Relaxed structures from a DFT study of Mg on Cd's site at the Cd core of the 30° Shockley partial in CdTe (F-43m)

They can include metastable forms and reference structures, such as a clean host or a free molecule. Learned potentials proposed many of the starting structures, and made any amorphous part.

The defect in the dipole's cell (Cd287MgTe288, charge +2), relaxed in r2SCAN:
576
Lattice="24.8616 -22.7179 1.0841 23.4425 22.7179 -1.3517 0 0 18.5481" pbc="T T T"
Cd 33.17 11.829 -0.65
Cd 17.092 11.783 -0.556
Te 27.875 7.079 -0.453
Cd 22.482 8.001 -0.453
Cd 30.534 8.043 -0.523
Te 22.474 10.845 -0.487
Te 30.508 10.87 -0.54
Cd 25.152 11.797 -0.483
Te 17.128 14.641 -0.549
Te 25.174 14.638 -0.451
Cd 19.823 15.569 -0.465
Cd 27.849 15.599 -0.489
Cd 27.949 4.249 -0.36
Te 19.895 18.42 -0.377
Te 27.905 18.438 -0.395
Cd 22.59 19.383 -0.35
Cd 25.492 0.466 -0.163
Cd 33.464 0.513 -0.148
Cd 31.088 -3.344 0.093
Te 36.62 -4.191 0.197
Te 17.762 -8.042 0.345
Cd 36.598 -7.074 0.315
Cd 14.977 -3.34 0.325
Cd 12.4 -7.159 0.619
Cd 39.332 -3.372 0.611
Te 12.363 -4.347 0.735
Te 9.721 -8.068 0.758
Cd 7.137 -3.316 0.889
Te 39.596 -0.494 0.927
Te 47.633 -0.492 0.89
Cd 44.976 0.47 0.938
Te 7.282 -0.473 1.064
Cd 4.629 0.508 1.107
Te 4.892 3.336 1.335
Cd 39.951 4.371 1.334
Cd 7.595 4.277 1.365
Te 7.66 7.12 1.445
Te 39.927 7.173 1.418
Cd 10.367 8.016 1.546
Cd 37.229 0.76 1.58
Te 13.127 3.207 1.635
Cd 34.538 8.104 1.649
Cd 13.069 11.817 1.631
Te 37.242 3.518 1.665
Te 15.764 7.074 1.722
Te 34.529 10.917 1.659
Cd 15.775 4.227 1.783
Te 31.892 7.106 1.792
Cd 18.451 8.004 1.813
Te 18.447 10.854 1.769
Te 26.496 10.857 1.835
Cd 21.132 11.79 1.829
Cd 29.165 11.815 1.784
Te 29.174 14.649 1.824
Te 21.239 3.296 1.917
Cd 31.935 4.283 1.885
Te 23.845 7.071 1.871
Cd 26.517 8.02 1.862
Te 21.164 14.637 1.853
Cd 23.847 15.589 1.871
Cd 26.599 19.408 1.935
Te 29.303 3.29 1.966
Cd 23.916 4.233 1.957
Te 23.918 18.433 1.961
Te 18.754 -0.488 2.101
Cd 13.639 0.389 2.126
Cd 21.426 0.465 2.107
Te 26.84 -0.491 2.168
Te 34.853 -0.495 2.184
Cd 29.496 0.464 2.159
Te 24.365 -4.255 2.36
Te 32.487 -4.256 2.426
Cd 18.991 -3.311 2.405
Cd 27.039 -3.325 2.354
Te 21.731 -19.418 2.525
Cd 24.414 -18.443 2.455
Te 24.478 -15.608 2.535
Cd 27.162 -14.656 2.509
Te 27.178 -11.814 2.521
Cd 29.862 -10.877 2.538
Te 21.777 -8.029 2.532
Te 29.847 -8.029 2.483
Cd 24.451 -7.091 2.471
Cd 32.534 -7.117 2.54
Cd 35.178 -3.362 2.478
Cd 19.172 -14.621 2.631
Te 35.246 -11.843 2.613
Cd 21.821 -10.861 2.567
Te 37.947 -8.031 2.648
Te 16.354 -4.296 2.605
Te 19.143 -11.8 2.672
Cd 16.416 -7.119 2.671
Cd 13.771 -10.893 2.855
Te 13.757 -8.076 2.916
Cd 40.647 -7.139 2.851
Te 40.705 -4.273 2.929
Cd 43.422 -3.359 3.026
Cd 8.402 -7.11 3.087
Cd 11.092 -3.295 3.073
Te 8.431 -4.28 3.194
Te 43.611 -0.51 3.24
Te 11.163 -0.477 3.267
Cd 40.995 0.516 3.25
Cd 8.56 0.572 3.379
Te 3.351 -0.469 3.451
Cd 0.682 0.478 3.485
Te 41.191 3.319 3.635
Te 8.956 3.369 3.688
Cd 38.572 8.094 3.75
Cd 11.708 4.244 3.863
Te 11.702 7.089 3.889
Te 35.899 7.15 3.944
Mg 35.877 4.388 3.973
Cd 14.4 8.001 4.034
Te 14.409 10.863 3.965
Cd 33.173 11.842 3.985
Te 17.214 3.312 4.118
Te 19.817 7.09 4.145
Cd 30.532 8.045 4.112
Te 30.511 10.874 4.096
Cd 17.098 11.787 4.084
Te 17.13 14.644 4.088
Cd 27.854 15.609 4.15
Te 33.322 3.34 4.2
Cd 19.891 4.254 4.229
Te 27.873 7.078 4.181
Cd 22.5 8.019 4.187
Te 22.48 10.859 4.151
Cd 25.158 11.807 4.156
Te 25.179 14.647 4.187
Cd 19.825 15.569 4.173
Te 27.914 18.449 4.245
Te 25.278 3.292 4.288
Cd 27.938 4.246 4.272
Te 19.893 18.419 4.259
Cd 22.588 19.379 4.285
Te 22.79 -0.479 4.447
Te 14.936 -0.504 4.544
Te 30.859 -0.5 4.491
Cd 17.552 0.511 4.47
Cd 25.46 0.461 4.462
Cd 33.469 0.531 4.49
Cd 28.425 -18.441 4.748
Te 20.337 -4.255 4.731
Te 28.412 -4.257 4.683
Cd 23.002 -3.309 4.668
Cd 31.093 -3.338 4.729
Te 25.735 -19.403 4.767
Cd 20.436 -18.435 4.85
Te 28.5 -15.6 4.824
Cd 25.833 -10.872 4.837
Te 25.804 -8.032 4.792
Cd 20.424 -7.089 4.848
Cd 28.482 -7.1 4.794
Te 36.62 -4.194 4.833
Te 20.473 -15.606 4.94
Cd 31.193 -14.663 4.858
Cd 23.154 -14.649 4.857
Te 23.154 -11.814 4.882
Te 31.216 -11.813 4.859
Cd 33.912 -10.899 4.935
Te 33.914 -8.033 4.867
Cd 15.027 -3.306 4.922
Cd 17.797 -10.869 5
Te 17.759 -8.044 4.99
Cd 36.596 -7.077 4.95
Te 15.121 -11.81 5.163
Cd 12.414 -7.141 5.244
Cd 39.333 -3.373 5.248
Te 12.412 -4.322 5.336
Te 9.733 -8.053 5.393
Cd 7.145 -3.296 5.525
Te 47.618 -0.494 5.515
Te 39.602 -0.497 5.566
Cd 44.964 0.472 5.568
Te 7.373 -0.459 5.747
Cd 12.474 0.392 5.679
Cd 4.699 0.494 5.787
Te 4.907 3.33 5.979
Cd 7.61 4.27 6.018
Cd 39.945 4.368 5.969
Te 7.668 7.114 6.1
Te 39.93 7.171 6.051
Cd 37.232 0.758 6.204
Te 13.022 3.2 6.169
Cd 10.38 7.993 6.235
Te 37.232 3.517 6.253
Cd 34.538 8.102 6.259
Te 34.53 10.916 6.29
Cd 13.064 11.822 6.271
Cd 15.733 4.127 6.39
Te 15.734 7.004 6.358
Te 31.891 7.107 6.427
Te 18.435 10.83 6.408
Cd 29.17 11.821 6.419
Cd 31.927 4.284 6.499
Te 23.853 7.077 6.51
Cd 18.413 7.973 6.452
Cd 26.525 8.026 6.5
Te 26.501 10.862 6.472
Cd 21.119 11.775 6.469
Te 21.156 14.625 6.491
Te 29.181 14.655 6.46
Cd 23.838 15.58 6.509
Te 21.252 3.3 6.563
Te 29.296 3.289 6.595
Cd 23.926 4.242 6.6
Te 23.907 18.425 6.598
Cd 26.587 19.396 6.572
Te 18.828 -0.495 6.804
Te 26.829 -0.49 6.792
Te 34.857 -0.494 6.82
Cd 21.485 0.474 6.783
Cd 29.486 0.463 6.79
Te 24.363 -4.255 6.99
Cd 27.037 -3.322 6.989
Cd 24.41 -18.442 7.087
Cd 27.158 -14.652 7.14
Te 29.848 -8.028 7.118
Cd 24.45 -7.092 7.106
Te 32.488 -4.254 7.063
Cd 35.18 -3.36 7.114
Cd 18.987 -3.33 7.052
Te 21.727 -19.417 7.16
Te 24.476 -15.607 7.169
Te 27.176 -11.811 7.156
Cd 21.822 -10.858 7.204
Cd 29.86 -10.876 7.169
Te 21.775 -8.026 7.166
Cd 32.534 -7.113 7.171
Cd 19.175 -14.623 7.268
Te 35.249 -11.858 7.265
Te 19.145 -11.802 7.309
Te 37.947 -8.028 7.286
Cd 16.412 -7.096 7.309
Te 16.338 -4.275 7.254
Cd 13.769 -10.879 7.49
Cd 40.647 -7.138 7.488
Te 13.752 -8.062 7.554
Te 40.707 -4.273 7.566
Cd 8.409 -7.101 7.723
Cd 43.424 -3.356 7.664
Cd 11.129 -3.342 7.674
Te 8.447 -4.269 7.827
Te 43.618 -0.508 7.881
Cd 41 0.514 7.892
Te 11.4 -0.56 8.053
Te 3.308 -0.478 8.063
Cd 0.649 0.485 8.108
Cd 8.713 0.499 8.1
Te 8.975 3.316 8.34
Te 41.188 3.32 8.269
Cd 38.588 8.1 8.382
Cd 11.74 4.093 8.533
Te 11.72 6.983 8.547
Cd 35.85 4.407 8.606
Te 35.899 7.203 8.579
Te 14.405 10.848 8.597
Cd 33.171 11.829 8.618
Cd 14.388 7.985 8.659
Cd 30.533 8.043 8.749
Te 30.508 10.87 8.733
Cd 17.092 11.782 8.718
Te 17.128 14.64 8.724
Te 17.153 3.277 8.757
Te 33.275 3.318 8.83
Te 19.8 7.058 8.775
Te 27.875 7.079 8.82
Cd 22.482 8.001 8.821
Te 22.474 10.845 8.788
Cd 25.152 11.796 8.792
Te 25.174 14.638 8.823
Cd 19.822 15.569 8.809
Cd 27.848 15.599 8.786
Te 25.288 3.293 8.927
Cd 19.847 4.213 8.857
Cd 27.947 4.249 8.909
Te 19.895 18.42 8.897
Te 27.904 18.438 8.879
Cd 22.589 19.383 8.924
Te 14.676 -0.595 9.024
Cd 17.361 0.457 9.037
Te 22.83 -0.485 9.106
Te 30.848 -0.507 9.125
Cd 25.492 0.465 9.11
Cd 33.464 0.513 9.126
Te 28.407 -4.26 9.318
Cd 23.013 -3.317 9.305
Te 25.728 -19.4 9.401
Cd 28.417 -18.436 9.376
Te 25.802 -8.032 9.429
Cd 28.481 -7.105 9.431
Te 20.349 -4.259 9.373
Cd 31.088 -3.344 9.367
Cd 20.434 -18.436 9.487
Te 28.491 -15.597 9.457
Cd 23.156 -14.651 9.495
Cd 31.177 -14.648 9.488
Te 23.154 -11.815 9.519
Te 31.212 -11.802 9.493
Cd 25.834 -10.873 9.476
Te 33.912 -8.019 9.502
Cd 20.428 -7.091 9.489
Te 36.621 -4.192 9.47
Te 20.474 -15.607 9.578
Cd 17.799 -10.866 9.634
Cd 33.905 -10.879 9.563
Te 17.762 -8.042 9.619
Cd 36.598 -7.074 9.589
Cd 14.977 -3.34 9.599
Te 15.123 -11.803 9.795
Cd 12.4 -7.159 9.892
Cd 39.334 -3.375 9.885
Te 9.721 -8.068 10.03
Te 12.363 -4.348 10.008
Cd 7.137 -3.316 10.164
Te 39.601 -0.5 10.201
Te 47.633 -0.492 10.164
Cd 44.976 0.47 10.212
Te 7.282 -0.473 10.339
Cd 4.629 0.508 10.381
Te 4.892 3.336 10.609
Cd 7.594 4.277 10.639
Cd 39.953 4.37 10.606
Te 7.66 7.12 10.719
Te 39.93 7.173 10.689
Cd 37.23 0.753 10.846
Cd 10.367 8.016 10.82
Te 13.127 3.207 10.909
Te 37.25 3.509 10.912
Cd 34.532 8.109 10.91
Te 34.528 10.922 10.931
Cd 13.068 11.816 10.905
Te 15.765 7.075 10.996
Te 18.447 10.854 11.043
Cd 15.776 4.227 11.058
Cd 31.924 4.285 11.144
Te 23.846 7.071 11.145
Te 31.891 7.106 11.065
Cd 18.452 8.004 11.087
Cd 26.518 8.02 11.136
Te 26.496 10.856 11.109
Cd 21.132 11.79 11.103
Cd 29.166 11.815 11.057
Te 21.164 14.637 11.127
Te 29.174 14.649 11.098
Cd 23.847 15.589 11.146
Te 21.239 3.296 11.191
Te 29.294 3.288 11.236
Cd 23.916 4.233 11.231
Te 23.918 18.433 11.235
Cd 26.599 19.408 11.209
Te 18.754 -0.487 11.375
Te 26.838 -0.492 11.442
Cd 13.639 0.389 11.4
Cd 21.427 0.465 11.38
Cd 29.494 0.463 11.432
Te 34.854 -0.498 11.457
Te 24.364 -4.255 11.634
Cd 27.038 -3.326 11.628
Cd 24.412 -18.444 11.728
Cd 24.451 -7.092 11.745
Te 32.486 -4.258 11.7
Cd 18.991 -3.311 11.679
Te 21.728 -19.417 11.796
Te 24.477 -15.608 11.809
Cd 27.161 -14.656 11.783
Te 27.178 -11.814 11.795
Cd 21.822 -10.861 11.841
Cd 29.862 -10.878 11.812
Te 21.777 -8.029 11.806
Te 29.847 -8.03 11.757
Cd 32.534 -7.118 11.814
Cd 35.178 -3.364 11.751
Cd 19.174 -14.62 11.904
Te 19.144 -11.799 11.946
Te 35.246 -11.843 11.887
Te 37.947 -8.032 11.922
Cd 16.416 -7.118 11.945
Te 16.354 -4.295 11.879
Cd 13.771 -10.892 12.129
Cd 40.647 -7.141 12.125
Te 13.757 -8.075 12.19
Te 40.706 -4.276 12.203
Cd 43.422 -3.359 12.3
Cd 11.092 -3.295 12.346
Cd 8.402 -7.11 12.36
Te 8.431 -4.281 12.468
Te 11.163 -0.477 12.54
Te 43.613 -0.511 12.515
Cd 40.996 0.514 12.525
Te 3.351 -0.469 12.725
Cd 8.56 0.572 12.653
Cd 0.682 0.478 12.759
Te 41.191 3.318 12.909
Te 8.956 3.369 12.962
Cd 38.589 8.1 13.023
Cd 11.708 4.244 13.137
Cd 35.855 4.405 13.249
Te 11.702 7.089 13.164
Te 35.901 7.202 13.219
Te 14.409 10.863 13.239
Cd 14.399 8.001 13.308
Cd 33.173 11.844 13.259
Te 17.215 3.312 13.392
Te 19.817 7.09 13.419
Cd 30.532 8.045 13.387
Te 22.481 10.859 13.426
Te 30.512 10.874 13.37
Cd 17.098 11.787 13.359
Cd 25.159 11.807 13.43
Te 17.13 14.644 13.363
Cd 19.824 15.569 13.447
Cd 27.855 15.609 13.423
Te 33.278 3.319 13.469
Cd 27.937 4.246 13.547
Cd 19.892 4.254 13.503
Te 27.873 7.078 13.456
Cd 22.5 8.019 13.461
Te 25.179 14.647 13.461
Te 19.893 18.419 13.534
Te 27.914 18.449 13.519
Te 25.277 3.291 13.562
Cd 22.588 19.379 13.559
Te 22.79 -0.479 13.722
Cd 17.552 0.512 13.744
Cd 25.459 0.461 13.736
Te 14.936 -0.504 13.818
Te 30.853 -0.506 13.765
Cd 33.469 0.513 13.766
Cd 23.003 -3.308 13.942
Te 25.734 -19.403 14.04
Cd 28.424 -18.441 14.022
Te 20.338 -4.254 14.005
Te 28.409 -4.26 13.957
Cd 31.09 -3.344 14.003
Cd 20.436 -18.435 14.124
Te 28.499 -15.6 14.098
Cd 31.192 -14.663 14.132
Cd 23.154 -14.65 14.131
Te 31.216 -11.814 14.133
Cd 25.833 -10.873 14.111
Te 25.802 -8.033 14.066
Te 33.914 -8.034 14.141
Cd 20.426 -7.087 14.122
Cd 28.481 -7.103 14.068
Te 36.621 -4.195 14.107
Te 20.473 -15.607 14.214
Te 23.153 -11.815 14.156
Cd 33.912 -10.9 14.209
Cd 36.596 -7.078 14.224
Cd 15.028 -3.306 14.196
Cd 17.8 -10.865 14.274
Te 17.761 -8.04 14.264
Te 15.124 -11.803 14.437
Cd 12.415 -7.14 14.518
Cd 39.334 -3.376 14.522
Te 12.412 -4.321 14.61
Te 9.733 -8.052 14.667
Cd 7.145 -3.296 14.799
Te 39.604 -0.5 14.84
Te 47.618 -0.494 14.79
Cd 44.964 0.472 14.842
Te 7.374 -0.459 15.021
Cd 12.474 0.392 14.953
Cd 4.7 0.494 15.061
Cd 39.956 4.369 15.245
Te 4.907 3.33 15.253
Cd 7.61 4.271 15.292
Te 39.932 7.171 15.327
Te 13.022 3.201 15.443
Te 7.668 7.114 15.374
Cd 37.235 0.753 15.489
Cd 10.38 7.993 15.509
Cd 34.532 8.11 15.547
Cd 13.064 11.822 15.546
Te 37.252 3.509 15.559
Te 15.734 7.004 15.632
Te 34.529 10.923 15.567
Cd 15.733 4.127 15.664
Te 31.891 7.106 15.702
Cd 18.413 7.973 15.726
Te 18.435 10.83 15.682
Te 26.501 10.861 15.746
Cd 21.119 11.775 15.743
Cd 29.171 11.821 15.693
Te 29.181 14.655 15.734
Te 21.253 3.3 15.838
Cd 31.923 4.285 15.781
Te 23.854 7.077 15.785
Cd 26.526 8.025 15.774
Te 21.157 14.625 15.765
Cd 23.839 15.58 15.783
Cd 26.587 19.396 15.846
Te 29.292 3.288 15.872
Cd 23.927 4.241 15.876
Te 23.907 18.424 15.872
Te 18.828 -0.494 16.079
Te 26.827 -0.491 16.067
Te 34.858 -0.498 16.095
Cd 21.486 0.474 16.057
Cd 29.485 0.461 16.064
Te 24.363 -4.255 16.264
Te 32.487 -4.256 16.337
Cd 18.988 -3.33 16.326
Cd 27.036 -3.323 16.263
Te 21.726 -19.417 16.435
Cd 24.41 -18.443 16.362
Te 24.475 -15.607 16.444
Cd 27.158 -14.653 16.414
Te 27.176 -11.812 16.43
Cd 29.86 -10.876 16.443
Te 21.775 -8.026 16.441
Te 29.847 -8.029 16.392
Cd 24.45 -7.092 16.381
Cd 32.533 -7.115 16.445
Cd 35.179 -3.364 16.388
Cd 19.177 -14.622 16.542
Te 35.249 -11.858 16.539
Cd 21.823 -10.858 16.478
Te 16.339 -4.274 16.528
Te 19.146 -11.802 16.583
Te 37.946 -8.028 16.56
Cd 16.412 -7.095 16.584
Cd 13.77 -10.877 16.765
Te 13.753 -8.059 16.829
Cd 40.647 -7.138 16.763
Te 40.706 -4.273 16.842
Cd 43.424 -3.356 16.938
Cd 11.129 -3.342 16.949
Cd 8.409 -7.101 16.998
Te 8.447 -4.27 17.102
Te 43.618 -0.509 17.156
Cd 41 0.515 17.164
Te 11.401 -0.56 17.327
Te 3.308 -0.478 17.337
Cd 0.649 0.485 17.382
Cd 8.713 0.499 17.374
Te 41.192 3.319 17.55
Te 8.975 3.316 17.613
Cd 38.588 8.1 17.657
Cd 11.74 4.093 17.807
Te 11.72 6.983 17.821
Cd 35.852 4.408 17.89
Te 35.899 7.204 17.858
Cd 14.388 7.985 17.933
Te 14.405 10.849 17.871
Te 17.153 3.277 18.031
Te 19.8 7.058 18.049
Te 33.276 3.319 18.108
Cd 19.847 4.213 18.132
Te 25.29 3.294 18.203
Te 14.676 -0.595 18.298
Cd 17.361 0.457 18.311
Te 22.83 -0.485 18.381
Te 30.848 -0.507 18.399
Te 20.349 -4.259 18.647
Te 28.407 -4.26 18.593
Cd 23.014 -3.317 18.58
Te 25.729 -19.4 18.675
Cd 28.418 -18.436 18.65
Te 28.491 -15.597 18.731
Te 25.802 -8.032 18.703
Cd 28.481 -7.104 18.705
Cd 20.437 -18.435 18.764
Cd 23.156 -14.65 18.77
Cd 31.177 -14.648 18.763
Te 23.154 -11.815 18.793
Te 31.212 -11.802 18.768
Cd 25.834 -10.872 18.75
Cd 33.905 -10.879 18.837
Te 33.912 -8.019 18.776
Cd 20.428 -7.091 18.763
Te 20.475 -15.606 18.853
Cd 17.8 -10.866 18.908
Te 15.123 -11.803 19.069
